Relaxed point defects in VTiGe (I4/mmm)

Each is one defect in a periodic cell, named by the atoms that it adds and removes. Nearby atoms may have rearranged, and its site needn't be the most stable one. Unless it was free, the lattice is the bulk crystal's, which may come from another functional.

One Ti vacancy (Ge32Ti31V32), relaxed in r2SCAN:
95
Lattice="-7.1986 -7.1986 0 -7.1986 7.1986 0 0 0 -13.9548" pbc="T T T"
V -7.199 -1.801 -13.951
V -8.999 0 -13.951
V -5.398 0 -13.951
V -7.199 1.801 -13.951
V -8.995 -3.602 -13.949
V -5.402 -3.602 -13.949
V -10.801 -1.797 -13.949
V -3.597 -1.797 -13.949
V -10.801 1.797 -13.949
V -3.597 1.797 -13.949
V -8.995 3.602 -13.949
V -5.402 3.602 -13.949
Ge -3.599 -3.599 -12.057
Ge -7.199 0 -12.06
Ge -3.599 3.599 -12.057
Ge -7.199 -3.603 -12.049
Ge -10.802 0 -12.049
Ge -3.595 0 -12.049
Ge 0 0 -12.028
Ge -7.199 3.603 -12.049
Ti -5.384 -5.385 -11.516
Ti -8.994 -1.796 -11.504
Ti -5.403 -1.796 -11.504
Ti -1.814 -1.814 -11.516
Ti -8.994 1.796 -11.504
Ti -5.403 1.796 -11.504
Ti -1.814 1.814 -11.516
Ti -5.384 5.385 -11.516
Ti -7.199 -3.601 -9.424
Ti -3.599 -3.599 -9.406
Ti -10.798 0 -9.424
Ti -7.199 0 -9.432
Ti -3.599 0 -9.424
Ti -7.199 3.601 -9.424
Ti -3.599 3.599 -9.406
Ge -5.454 -5.455 -8.895
Ge -9 -1.802 -8.876
Ge -5.397 -1.802 -8.876
Ge -1.744 -1.744 -8.895
Ge -1.744 1.744 -8.895
Ge -9 1.802 -8.876
Ge -5.397 1.802 -8.876
Ge -5.454 5.455 -8.895
V -7.199 -5.401 -6.974
V -9.003 -3.606 -6.989
V -5.394 -3.606 -6.989
V -10.804 -1.804 -6.989
V -7.199 -1.802 -6.983
V -3.593 -1.804 -6.989
V -12.599 0 -6.974
V -9 0 -6.983
V -5.397 0 -6.983
V -1.798 0 -6.974
V -10.804 1.804 -6.989
V -7.199 1.802 -6.983
V -3.593 1.804 -6.989
V -9.003 3.606 -6.989
V -5.394 3.606 -6.989
V -7.199 5.401 -6.974
Ge -5.402 -5.402 -5.087
Ge -9 -1.802 -5.092
Ge -5.397 -1.802 -5.092
Ge -1.796 -1.796 -5.087
Ge -9 1.802 -5.092
Ge -5.397 1.802 -5.092
Ge -1.796 1.796 -5.087
Ge -5.402 5.402 -5.087
Ti -7.199 -3.592 -4.513
Ti -3.599 -3.599 -4.524
Ti -10.79 0 -4.513
Ti -7.199 0 -4.522
Ti -3.607 0 -4.513
Ti 0 0 -4.516
Ti -7.199 3.592 -4.513
Ti -3.599 3.599 -4.524
Ti -5.399 -5.399 -2.455
Ti -8.998 -1.799 -2.457
Ti -5.399 -1.799 -2.457
Ti -1.799 -1.799 -2.455
Ti -8.998 1.799 -2.457
Ti -5.399 1.799 -2.457
Ti -1.799 1.799 -2.455
Ti -5.399 5.399 -2.455
Ge -7.199 -3.599 -1.889
Ge -3.599 -3.599 -1.888
Ge -10.798 0 -1.889
Ge -7.199 0 -1.889
Ge -3.599 0 -1.889
Ge 0 0 -1.89
Ge -7.199 3.599 -1.889
Ge -3.599 3.599 -1.888
V -7.199 -5.4 -0.002
V -12.599 0 -0.002
V -1.798 0 -0.002
V -7.199 5.4 -0.002

One V vacancy (Ge32Ti32V31, net moment 2.2 μB), relaxed in r2SCAN:
95
Lattice="-7.1986 -7.1986 0 -7.1986 7.1986 0 0 0 -13.9548" pbc="T T T"
Ge -7.199 -7.177 -12.089
Ge -7.199 -3.621 -12.089
Ge -10.788 -0.004 -12.066
Ge -7.199 -0.006 -12.055
Ge -3.609 -0.004 -12.066
Ge -10.788 3.603 -12.066
Ge -7.199 3.605 -12.055
Ge -3.609 3.603 -12.066
Ti -12.605 -1.787 -11.496
Ti -8.991 -1.813 -11.496
Ti -5.406 -1.813 -11.496
Ti -1.793 -1.787 -11.496
Ti -12.583 1.8 -11.507
Ti -8.99 1.8 -11.494
Ti -5.407 1.8 -11.494
Ti -1.814 1.8 -11.507
Ti -10.797 -3.599 -9.434
Ti -7.199 -3.593 -9.442
Ti -3.6 -3.599 -9.434
Ti -10.799 0 -9.434
Ti -7.199 0.003 -9.429
Ti -3.598 0 -9.434
Ti -7.199 3.596 -9.429
Ti -7.199 7.192 -9.442
Ge -8.995 -5.399 -8.876
Ge -5.402 -5.399 -8.876
Ge -8.998 -1.799 -8.869
Ge -5.399 -1.799 -8.869
Ge -1.8 -1.801 -8.869
Ge -9 1.8 -8.868
Ge -5.397 1.8 -8.868
Ge -5.399 5.398 -8.869
V -7.199 -5.399 -6.977
V -8.992 -3.6 -6.977
V -5.405 -3.6 -6.977
V -10.798 -1.8 -6.977
V -7.199 -1.792 -6.977
V -3.599 -1.8 -6.977
V -12.604 0 -6.977
V -9.003 0.003 -6.977
V -5.394 0.003 -6.977
V -1.794 0 -6.977
V -10.804 1.8 -6.977
V -7.199 1.8 -6.977
V -3.593 1.8 -6.977
V -9.003 3.596 -6.977
V -5.394 3.596 -6.977
V -7.199 5.391 -6.977
Ge -8.995 -5.399 -5.079
Ge -5.402 -5.399 -5.079
Ge -8.998 -1.799 -5.085
Ge -5.399 -1.799 -5.085
Ge -1.8 -1.801 -5.085
Ge -9 1.8 -5.087
Ge -5.397 1.8 -5.087
Ge -5.399 5.398 -5.085
Ti -10.797 -3.599 -4.521
Ti -7.199 -3.593 -4.513
Ti -3.6 -3.599 -4.521
Ti -10.799 0 -4.521
Ti -7.199 0.003 -4.526
Ti -3.598 0 -4.521
Ti -7.199 3.596 -4.526
Ti -7.199 7.192 -4.513
Ti -12.605 -1.787 -2.459
Ti -8.991 -1.813 -2.459
Ti -5.406 -1.813 -2.459
Ti -1.793 -1.787 -2.459
Ti -8.99 1.8 -2.461
Ti -5.407 1.8 -2.461
Ti -12.583 1.8 -2.447
Ti -1.814 1.8 -2.447
Ge -7.199 -7.177 -1.866
Ge -7.199 -3.621 -1.866
Ge -10.788 -0.004 -1.889
Ge -7.199 -0.006 -1.899
Ge -3.609 -0.004 -1.889
Ge -10.788 3.603 -1.889
Ge -7.199 3.605 -1.899
Ge -3.609 3.603 -1.889
V -8.985 -3.663 0
V -5.412 -3.663 0
V -10.798 -1.8 0
V -7.199 -1.807 0
V -3.599 -1.8 0
V -8.978 -0.013 0
V -5.419 -0.013 0
V -12.611 0.064 0
V -1.787 0.064 0
V -10.746 1.8 0
V -7.199 1.8 0
V -3.651 1.8 0
V -8.978 3.612 0
V -5.419 3.612 0
V -7.199 5.406 0

One Ge vacancy (Ge31Ti32V32), relaxed in r2SCAN:
95
Lattice="-7.1986 -7.1986 0 -7.1986 7.1986 0 0 0 -13.9548" pbc="T T T"
V -8.997 -3.601 -13.953
V -5.4 -3.601 -13.953
V -10.8 -1.799 -13.953
V -7.199 -1.799 -13.953
V -3.598 -1.799 -13.953
V -8.998 0 -13.953
V -5.4 0 -13.953
V -10.8 1.799 -13.953
V -7.199 1.799 -13.953
V -3.598 1.799 -13.953
V -8.997 3.601 -13.953
V -5.4 3.601 -13.953
V -7.199 -5.407 -13.929
V -12.606 0 -13.929
V -1.792 0 -13.929
V -7.199 5.407 -13.929
Ge -7.199 -3.621 -12.057
Ge -3.599 -3.599 -12.059
Ge -10.82 0 -12.057
Ge -7.199 0 -12.063
Ge -3.578 0 -12.057
Ge -7.199 3.621 -12.057
Ge -3.599 3.599 -12.059
Ti -5.389 -5.389 -11.516
Ti -8.996 -1.797 -11.499
Ti -5.402 -1.797 -11.499
Ti -1.809 -1.809 -11.516
Ti -8.996 1.797 -11.499
Ti -5.402 1.797 -11.499
Ti -1.809 1.809 -11.516
Ti -5.389 5.389 -11.516
Ti 0 0 -9.486
Ti -7.199 -3.605 -9.44
Ti -3.599 -3.599 -9.44
Ti -10.803 0 -9.44
Ti -7.199 0 -9.438
Ti -3.594 0 -9.44
Ti -7.199 3.605 -9.44
Ti -3.599 3.599 -9.44
Ge -5.404 -5.404 -8.881
Ge -8.998 -1.8 -8.871
Ge -5.399 -1.8 -8.871
Ge -1.794 -1.794 -8.881
Ge -8.998 1.8 -8.871
Ge -5.399 1.8 -8.871
Ge -1.794 1.794 -8.881
Ge -5.404 5.404 -8.881
V -7.199 -5.405 -6.986
V -8.997 -3.602 -6.982
V -5.401 -3.602 -6.982
V -10.8 -1.798 -6.982
V -7.199 -1.799 -6.979
V -3.597 -1.798 -6.982
V -12.604 0 -6.986
V -8.998 0 -6.979
V -5.399 0 -6.979
V -1.794 0 -6.986
V -10.8 1.798 -6.982
V -7.199 1.799 -6.979
V -3.597 1.798 -6.982
V -8.997 3.602 -6.982
V -5.401 3.602 -6.982
V -7.199 5.405 -6.986
Ge -5.401 -5.401 -5.088
Ge -9 -1.801 -5.089
Ge -5.398 -1.801 -5.089
Ge -1.797 -1.797 -5.088
Ge -9 1.801 -5.089
Ge -5.398 1.801 -5.089
Ge -1.797 1.797 -5.088
Ge -5.401 5.401 -5.088
Ti -7.199 -3.6 -4.519
Ti -3.599 -3.599 -4.524
Ti -10.798 0 -4.519
Ti -7.199 0 -4.521
Ti -3.599 0 -4.519
Ti 0 0 -4.507
Ti -7.199 3.6 -4.519
Ti -3.599 3.599 -4.524
Ti -5.403 -5.403 -2.452
Ti -8.999 -1.801 -2.455
Ti -5.398 -1.801 -2.455
Ti -1.796 -1.796 -2.452
Ti -8.999 1.801 -2.455
Ti -5.398 1.801 -2.455
Ti -1.796 1.796 -2.452
Ti -5.403 5.403 -2.452
Ge -7.199 -3.6 -1.886
Ge -3.599 -3.599 -1.891
Ge -10.798 0 -1.886
Ge -7.199 0 -1.889
Ge -3.599 0 -1.886
Ge 0 0 -1.856
Ge -7.199 3.6 -1.886
Ge -3.599 3.599 -1.891
